Relaxed structures: Ibam SiSe2(010) on Pa-3 ZnSe2(110)

3 cells of SiSe2(010) on 2 of ZnSe2(110), with [100] along [001]; the film is strained by +4.5% and +1.2% in the plane and −3.3% along its normal. The learned potential PET-MAD placed the film on the substrate, for up to three pairs of terminations. DFT then relaxed up to 6 Å on each side of the interface, with the rest of the substrate held and the rest of the film rigid, and the same atoms of each slab alone.

The interface (128 Se, 24 Si and 40 Zn atoms), relaxed in r2SCAN+rVV10:
192
Lattice="6.2798 0 0 0 17.7621 0 0 0 53.76" pbc="T T F"
Se 5.268 6.658 6.643
Se 5.268 15.539 6.643
Se 5.517 1.338 7.557
Se 0.806 3.151 7.628
Se 5.517 10.219 7.557
Se 0.806 12.033 7.628
Zn 3.226 6.68 7.981
Zn 3.226 15.561 7.981
Zn 3.244 2.303 8.134
Zn 3.244 11.184 8.134
Se 0.604 6.737 8.415
Se 0.604 15.618 8.415
Se 3.87 4.518 9.027
Se 3.87 13.399 9.027
Zn 6.217 0.055 9.709
Zn 6.217 8.936 9.709
Zn 0.167 4.402 9.796
Zn 0.167 13.283 9.796
Se 2.385 0.927 9.973
Se 3.82 7.939 10.024
Se 2.385 9.809 9.973
Se 3.82 16.82 10.024
Se 2.464 4.444 10.943
Se 2.464 13.325 10.943
Se 5.613 2.226 11.153
Se 5.613 11.107 11.153
Zn 3.14 2.22 12.135
Se 5.596 5.694 12.135
Zn 3.14 6.661 12.135
Se 0.683 7.627 12.135
Zn 3.14 11.101 12.135
Se 5.596 14.575 12.135
Zn 3.14 15.542 12.135
Se 0.683 16.508 12.135
Se 0.683 2.22 13.101
Se 0.683 11.101 13.101
Se 3.823 0 13.389
Se 3.823 8.881 13.389
Zn 0 0 14.355
Se 3.823 3.474 14.355
Zn 0 4.441 14.355
Se 2.457 5.407 14.355
Zn 0 8.881 14.355
Se 3.823 12.355 14.355
Zn 0 13.322 14.355
Se 2.457 14.288 14.355
Se 2.457 0 15.322
Se 2.457 8.881 15.322
Se 5.596 6.661 15.609
Se 5.596 15.542 15.609
Se 5.596 1.254 16.576
Zn 3.14 2.22 16.576
Se 0.683 3.187 16.576
Zn 3.14 6.661 16.576
Se 5.596 10.135 16.576
Zn 3.14 11.101 16.576
Se 0.683 12.068 16.576
Zn 3.14 15.542 16.576
Se 0.683 6.661 17.542
Se 0.683 15.542 17.542
Se 3.823 4.441 17.83
Se 3.823 13.322 17.83
Zn 0 0 18.796
Se 2.457 0.966 18.796
Zn 0 4.441 18.796
Se 3.823 7.915 18.796
Zn 0 8.881 18.796
Se 2.457 9.847 18.796
Zn 0 13.322 18.796
Se 3.823 16.796 18.796
Se 2.457 4.441 19.762
Se 2.457 13.322 19.762
Se 5.596 2.22 20.05
Se 5.596 11.101 20.05
Zn 3.14 2.22 21.016
Se 5.596 5.694 21.016
Zn 3.14 6.661 21.016
Se 0.683 7.627 21.016
Zn 3.14 11.101 21.016
Se 5.596 14.575 21.016
Zn 3.14 15.542 21.016
Se 0.683 16.508 21.016
Se 0.683 2.22 21.982
Se 0.683 11.101 21.982
Se 3.823 0 22.27
Se 3.823 8.881 22.27
Zn 0.026 0.005 23.191
Zn 6.246 4.45 23.168
Zn 0.02 8.87 23.202
Zn 6.27 13.325 23.163
Se 3.786 3.47 23.271
Se 2.462 5.427 23.281
Se 3.823 12.338 23.258
Se 2.497 14.291 23.277
Se 2.471 8.885 24.221
Se 2.467 17.758 24.209
Se 5.662 15.536 24.413
Se 5.577 6.675 24.461
Se 0.626 3.193 25.346
Se 5.524 1.287 25.392
Se 5.557 10.161 25.401
Se 0.696 12.049 25.357
Zn 3.354 15.551 25.525
Zn 3.025 2.155 25.629
Zn 3.261 6.734 25.597
Zn 3.108 11.065 25.62
Se 0.771 15.46 26.343
Se 0.664 6.593 26.398
Se 3.658 4.356 26.919
Se 3.896 13.222 26.9
Zn 0.154 17.681 27.192
Zn 0.049 8.796 27.299
Zn 6.21 4.42 27.414
Zn 0.164 13.303 27.437
Se 3.987 16.797 27.655
Se 2.426 0.857 27.812
Se 3.868 7.976 27.805
Se 2.334 9.819 27.755
Se 2.014 4.362 28.697
Se 2.309 13.442 28.687
Se 4.79 5.187 30.365
Se 4.337 10.94 30.46
Se 6.214 14.238 30.486
Se 0.878 8.184 30.566
Se 0.415 1.904 30.661
Se 3.693 17.118 31.151
Si 5.935 6.629 31.714
Si 5.731 9.599 31.692
Si 5.343 12.538 31.744
Si 5.736 3.654 31.777
Si 5.289 0.717 32.039
Si 5.078 15.54 32.007
Se 0.834 5.085 32.935
Se 4.543 8.032 32.874
Se 0.569 11.221 32.87
Se 4.275 2.471 33.1
Se 4.009 13.836 33.099
Se 0.261 16.895 33.139
Se 1.085 2.188 35.37
Se 3.656 5.169 35.366
Se 1.085 8.109 35.37
Se 3.656 11.089 35.366
Se 1.085 14.03 35.37
Se 3.656 17.01 35.366
Si 2.371 3.679 36.536
Si 2.371 9.599 36.536
Si 2.371 15.52 36.536
Si 2.371 0.717 36.554
Si 2.371 6.638 36.554
Si 2.371 12.558 36.554
Se 3.654 2.21 37.724
Se 1.089 5.149 37.726
Se 3.654 8.13 37.724
Se 1.089 11.07 37.726
Se 3.654 14.051 37.724
Se 1.089 16.991 37.726
Se 0.516 2.208 40.027
Se 4.225 5.149 40.03
Se 0.516 8.129 40.027
Se 4.225 11.069 40.03
Se 0.516 14.05 40.027
Se 4.225 16.99 40.03
Si 5.511 0.718 41.197
Si 5.511 3.677 41.215
Si 5.511 6.639 41.197
Si 5.511 9.598 41.215
Si 5.511 12.56 41.197
Si 5.511 15.519 41.215
Se 4.229 2.189 42.386
Se 0.514 5.17 42.384
Se 4.229 8.11 42.386
Se 0.514 11.091 42.384
Se 4.229 14.03 42.386
Se 0.514 17.011 42.384
Se 1.095 2.191 44.714
Se 3.648 5.15 44.712
Se 1.095 8.112 44.714
Se 3.648 11.07 44.712
Se 1.095 14.033 44.714
Se 3.648 16.991 44.712
Si 2.373 0.71 45.899
Si 2.37 3.672 45.899
Si 2.373 6.63 45.899
Si 2.37 9.593 45.899
Si 2.373 12.551 45.899
Si 2.37 15.513 45.899
Se 3.628 2.192 47.099
Se 1.117 5.154 47.102
Se 3.628 8.113 47.099
Se 1.117 11.074 47.102
Se 3.628 14.034 47.099
Se 1.117 16.995 47.102

The strained slab of Ibam SiSe2(010) alone (48 Se and 24 Si atoms), relaxed in r2SCAN+rVV10:
72
Lattice="6.2798 0 0 0 17.7621 0 0 0 30.24" pbc="T T F"
Se 0.478 2.203 6.893
Se 4.248 5.162 6.901
Se 0.477 8.124 6.893
Se 4.247 11.083 6.902
Se 0.477 14.044 6.892
Se 4.247 17.005 6.901
Si 5.508 0.72 8.098
Si 5.507 3.682 8.098
Si 5.508 6.64 8.099
Si 5.506 9.602 8.099
Si 5.508 12.561 8.098
Si 5.506 15.524 8.098
Se 4.237 2.202 9.29
Se 0.51 5.162 9.28
Se 4.236 8.122 9.29
Se 0.51 11.082 9.28
Se 4.237 14.043 9.29
Se 0.51 17.003 9.279
Se 1.087 2.199 11.616
Se 3.658 5.179 11.612
Se 1.087 8.12 11.616
Se 3.658 11.1 11.612
Se 1.087 14.04 11.616
Se 3.658 17.021 11.612
Si 2.373 0.728 12.8
Si 2.372 3.689 12.782
Si 2.373 6.648 12.8
Si 2.372 9.61 12.782
Si 2.373 12.569 12.8
Si 2.372 15.531 12.782
Se 3.655 2.22 13.97
Se 1.09 5.16 13.972
Se 3.655 8.141 13.97
Se 1.09 11.081 13.972
Se 3.655 14.062 13.97
Se 1.09 17.001 13.972
Se 0.518 2.219 16.273
Se 4.227 5.159 16.276
Se 0.518 8.14 16.273
Se 4.227 11.08 16.276
Se 0.518 14.061 16.273
Se 4.227 17.001 16.276
Si 5.512 0.729 17.443
Si 5.512 6.65 17.443
Si 5.512 12.57 17.443
Si 5.513 3.688 17.461
Si 5.513 9.608 17.461
Si 5.513 15.529 17.461
Se 4.23 2.199 18.632
Se 0.516 5.181 18.63
Se 4.23 8.12 18.632
Se 0.516 11.101 18.63
Se 4.23 14.041 18.632
Se 0.516 17.022 18.63
Se 1.097 2.202 20.96
Se 3.65 5.16 20.958
Se 1.097 8.122 20.96
Se 3.65 11.081 20.958
Se 1.097 14.043 20.96
Se 3.65 17.002 20.958
Si 2.375 0.72 22.145
Si 2.372 3.683 22.145
Si 2.375 6.641 22.145
Si 2.372 9.603 22.145
Si 2.375 12.562 22.145
Si 2.372 15.524 22.145
Se 3.63 2.203 23.345
Se 1.118 5.164 23.348
Se 3.63 8.123 23.345
Se 1.118 11.085 23.348
Se 3.63 14.044 23.345
Se 1.118 17.006 23.348
